Relaxed structures from a DFT study of As on Al's site at the I1 stacking fault on (0001) in AlN (P63mc)

They can include metastable forms and reference structures, such as a clean host or a free molecule. Learned potentials proposed many of the starting structures, and made any amorphous part.

A guest at one site (Al131AsN132), relaxed in r2SCAN:
264
Lattice="9.3213 -5.3817 0 0 10.7633 0 -1.5536 0.8969 27.4203" pbc="T T T"
As 0.002 -0.001 0.007
N 4.653 -2.686 1.878
N 7.769 -2.713 1.876
N 3.091 0.01 1.876
N 6.216 -0.001 1.869
N 1.556 2.669 1.876
N 4.672 2.696 1.878
N 7.788 2.7 1.876
N 0.002 5.37 1.878
N 3.109 5.381 1.869
N 6.234 5.392 1.876
N 1.537 8.082 1.876
Al 3.095 -1.786 2.493
Al 6.214 -1.795 2.484
Al 4.663 0.898 2.484
Al 7.77 0.895 2.484
Al 0.002 3.571 2.492
Al 3.11 3.587 2.484
Al 6.23 3.595 2.492
Al 1.554 6.277 2.484
Al 4.662 6.28 2.484
Al 7.744 -4.471 2.618
Al 1.581 0.911 2.618
Al 0.002 8.939 2.618
N 0.002 -0.001 2.665
N 3.105 -1.792 4.387
N 6.206 -1.781 4.376
N 4.679 0.898 4.376
N 7.762 0.881 4.376
N 0.002 3.583 4.387
N 3.118 3.601 4.376
N 6.22 3.589 4.387
N 1.562 6.263 4.376
N 4.646 6.279 4.376
N 7.664 -4.424 4.497
N 1.661 0.957 4.497
N 0.002 8.847 4.497
Al 0.002 -0.001 4.766
Al 4.664 -2.692 4.979
Al 7.753 -2.663 5.023
Al 3.142 0 5.023
Al 6.216 -0.001 4.982
Al 1.572 2.719 5.023
Al 4.661 2.69 4.979
Al 7.753 2.661 5.023
Al 0.002 5.383 4.979
Al 3.109 5.381 4.982
Al 6.183 5.381 5.023
Al 1.572 8.043 5.023
N 0.002 -0.001 6.811
N 4.668 -2.695 6.877
N 7.769 -2.667 6.907
N 3.13 -0.012 6.907
N 6.216 -0.001 6.88
N 1.556 2.714 6.907
N 4.656 2.687 6.877
N 7.749 2.678 6.907
N 0.002 5.388 6.877
N 3.109 5.381 6.88
N 6.195 5.369 6.907
N 1.576 8.06 6.907
Al 7.784 -4.494 7.425
Al 1.54 0.888 7.425
Al 0.002 8.986 7.425
Al 3.119 -1.8 7.487
Al 6.212 -1.791 7.483
Al 4.667 0.898 7.483
Al 7.768 0.891 7.483
Al 0.002 3.598 7.487
Al 3.112 3.591 7.483
Al 6.206 3.582 7.487
Al 1.557 6.273 7.483
Al 4.658 6.279 7.483
N 7.771 -4.486 9.346
N 1.554 0.896 9.346
N 0.002 8.97 9.346
N 3.113 -1.797 9.378
N 6.211 -1.792 9.376
N 4.667 0.9 9.376
N 7.77 0.891 9.376
N 0.002 3.592 9.378
N 3.114 3.589 9.376
N 6.212 3.585 9.378
N 1.555 6.273 9.376
N 4.658 6.281 9.376
Al 7.769 -2.697 9.945
Al 0.002 -0.001 9.933
Al 3.104 0.003 9.944
Al 1.556 2.685 9.945
Al 7.775 2.693 9.945
Al 6.221 5.384 9.945
Al 1.55 8.074 9.944
Al 4.662 -2.691 9.965
Al 6.216 -0.001 9.963
Al 4.663 2.691 9.965
Al 0.002 5.38 9.965
Al 3.109 5.381 9.963
N 7.769 -2.693 11.847
N 0.002 -0.001 11.84
N 3.107 0.001 11.847
N 1.556 2.688 11.847
N 7.771 2.691 11.847
N 6.217 5.383 11.847
N 1.553 8.072 11.847
N 4.663 -2.692 11.859
N 6.216 -0.001 11.858
N 4.662 2.69 11.859
N 0.002 5.381 11.859
N 3.109 5.381 11.858
Al 7.771 -4.486 12.431
Al 3.106 -1.793 12.432
Al 6.218 -1.796 12.438
Al 1.553 0.895 12.431
Al 4.66 0.895 12.437
Al 7.77 0.899 12.437
Al 0.002 3.584 12.433
Al 3.107 3.586 12.437
Al 6.218 3.589 12.433
Al 1.555 6.28 12.437
Al 4.665 6.277 12.438
Al 0.002 8.971 12.431
N 7.77 -4.486 14.346
N 3.108 -1.794 14.346
N 6.217 -1.795 14.35
N 1.554 0.896 14.345
N 4.661 0.896 14.349
N 7.769 0.898 14.349
N 0.002 3.586 14.347
N 3.108 3.587 14.349
N 6.217 3.588 14.347
N 1.555 6.279 14.349
N 4.664 6.277 14.35
N 0.002 8.97 14.345
Al 6.217 -3.589 14.945
Al 1.555 -0.897 14.942
Al 4.662 -0.898 14.943
Al 7.77 -0.897 14.944
Al 0.002 1.793 14.943
Al 3.107 1.792 14.943
Al 6.215 1.794 14.943
Al 1.554 4.485 14.943
Al 4.662 4.483 14.944
Al 7.77 4.484 14.943
Al 0.002 7.177 14.943
Al 3.11 7.175 14.943
N 6.217 -3.589 16.844
N 1.555 -0.898 16.842
N 4.662 -0.898 16.841
N 7.77 -0.897 16.843
N 0.002 1.793 16.843
N 3.108 1.793 16.841
N 6.215 1.793 16.841
N 1.555 4.485 16.841
N 4.662 4.484 16.843
N 7.77 4.484 16.843
N 0.002 7.176 16.841
N 3.109 7.175 16.841
Al 7.77 -4.486 17.427
Al 3.109 -1.795 17.424
Al 6.216 -1.794 17.424
Al 1.556 0.896 17.425
Al 4.662 0.896 17.424
Al 7.769 0.897 17.423
Al 0.002 3.588 17.425
Al 3.108 3.587 17.423
Al 6.215 3.586 17.425
Al 1.555 6.278 17.424
Al 4.661 6.278 17.424
Al 0.002 8.968 17.425
N 7.77 -4.485 19.329
N 3.11 -1.795 19.322
N 6.215 -1.793 19.324
N 1.557 0.896 19.324
N 4.662 0.896 19.323
N 7.769 0.898 19.322
N 0.003 3.589 19.324
N 3.108 3.587 19.322
N 6.215 3.585 19.324
N 1.555 6.278 19.323
N 4.66 6.278 19.324
N 0.003 8.967 19.324
Al 6.212 -3.586 19.904
Al 1.558 -0.899 19.905
Al 4.66 -0.896 19.908
Al 7.769 -0.895 19.905
Al 0.005 1.795 19.904
Al 3.111 1.794 19.908
Al 6.215 1.791 19.908
Al 1.557 4.486 19.908
Al 4.66 4.483 19.905
Al 7.769 4.48 19.904
Al 0.002 7.172 19.908
Al 3.106 7.176 19.908
N 6.21 -3.585 21.804
N 1.559 -0.9 21.802
N 4.658 -0.895 21.808
N 7.769 -0.893 21.802
N 0.008 1.797 21.805
N 3.113 1.795 21.808
N 6.215 1.788 21.808
N 1.559 4.487 21.808
N 4.659 4.482 21.802
N 7.769 4.477 21.805
N 0.002 7.17 21.808
N 3.104 7.177 21.808
Al 7.769 -4.485 22.359
Al 3.11 -1.795 22.4
Al 6.215 -1.785 22.383
Al 1.564 0.892 22.383
Al 4.662 0.896 22.402
Al 7.769 0.897 22.4
Al 0.003 3.597 22.383
Al 3.108 3.587 22.4
Al 6.208 3.582 22.383
Al 1.555 6.278 22.402
Al 4.654 6.274 22.383
Al 0.009 8.963 22.383
N 7.769 -4.485 24.25
N 3.111 -1.796 24.302
N 6.217 -1.784 24.281
N 1.564 0.89 24.281
N 4.662 0.896 24.306
N 7.769 0.899 24.302
N 0 3.598 24.281
N 3.107 3.586 24.302
N 6.206 3.583 24.281
N 1.555 6.278 24.306
N 4.654 6.272 24.281
N 0.011 8.965 24.281
Al 6.213 -3.587 24.804
Al 0.005 1.795 24.804
Al 7.769 4.481 24.804
Al 1.557 -0.898 24.889
Al 4.664 -0.899 24.893
Al 7.769 -0.896 24.888
Al 3.107 1.793 24.893
Al 6.216 1.795 24.893
Al 1.554 4.483 24.893
Al 4.661 4.483 24.889
Al 0.001 7.177 24.893
Al 3.11 7.174 24.893
N 6.211 -3.586 26.697
N 0.006 1.796 26.697
N 7.769 4.479 26.697
N 1.55 -0.895 26.794
N 4.666 -0.904 26.796
N 7.769 -0.903 26.794
N 3.102 1.793 26.796
N 6.219 1.799 26.796
N 1.552 4.478 26.796
N 4.667 4.487 26.794
N -0.002 7.181 26.796
N 3.116 7.175 26.796
Al 3.107 -1.794 27.403
Al 6.218 -1.785 27.405
Al 1.562 0.89 27.405
Al 4.662 0.896 27.397
Al 0 3.596 27.405
Al 3.11 3.588 27.403
Al 6.207 3.584 27.405
Al -1.552 6.276 27.403
Al 1.555 6.278 27.397
Al 4.655 6.272 27.405
Al 0.01 8.966 27.405
